Relaxed surfaces of CaNb2Se4 (Pbcm)

Miller indices refer to the conventional cell with roughly a = 6.1 Å, b = 14.9 Å, c = 7.0 Å. A slab's termination, or an adsorbate's site, needn't be the most stable one. Unless it was free, the lattice is the bulk crystal's, which may come from another functional.

A (010) slab (4 Ca, 8 Nb and 16 Se atoms), relaxed in r2SCAN:
28
Lattice="6.1009 0 0 0 7.0371 0 0 0 29.8826" pbc="T T F"
Ca 5.074 1.759 8.004
Se 2.935 1.759 9.547
Se 3.041 5.278 9.522
Se 0.025 3.602 9.574
Se 0.025 6.954 9.574
Nb 0.979 1.759 11.21
Nb 4.032 3.539 11.186
Nb 1.059 5.278 11.225
Nb 4.032 7.017 11.186
Se 3.056 1.759 12.835
Se 6.074 3.525 12.87
Se 3.031 5.278 12.873
Se 6.074 7.031 12.87
Ca 1.104 1.759 14.934
Ca 4.997 5.278 14.949
Se 0.027 0.006 17.012
Se 3.07 1.759 17.01
Se 0.027 3.512 17.012
Se 3.045 5.278 17.048
Nb 2.069 0.02 18.696
Nb 5.042 1.759 18.657
Nb 2.069 3.498 18.696
Nb 5.122 5.278 18.672
Se 6.076 0.083 20.309
Se 6.076 3.435 20.309
Se 3.166 5.278 20.336
Se 3.06 1.759 20.361
Ca 1.027 5.278 21.879

A (010) slab (4 Ca, 8 Nb and 16 Se atoms), relaxed in r2SCAN with the first 10 atoms held:
28
Lattice="6.1009 0 0 0 7.0371 0 0 0 27.8652" pbc="T T F"
Nb 4.058 0 11.246
Nb 4.058 3.519 11.246
Nb 1.053 5.278 11.236
Nb 1.053 1.759 11.256
Se 3.093 1.759 12.91
Se 0.012 3.526 12.898
Se 3.03 5.278 12.899
Se 0.012 7.03 12.898
Ca 1.103 1.759 14.982
Ca 4.998 5.278 14.955
Ca 1.09 5.278 7.589
Ca 5.041 1.759 7.671
Se 3.018 1.759 9.573
Se 0.012 3.519 9.597
Se 3.101 5.278 9.564
Se 0.012 7.036 9.597
Se 6.1 0 16.996
Se 3.088 1.759 16.988
Se 6.1 3.519 16.996
Se 3.012 5.278 16.992
Nb 2.06 0.01 18.66
Nb 5.059 1.759 18.667
Nb 2.06 3.509 18.66
Nb 5.051 5.278 18.659
Se 3.052 1.759 20.3
Se 0.001 3.522 20.268
Se 3.043 5.278 20.291
Se 0.001 7.033 20.268
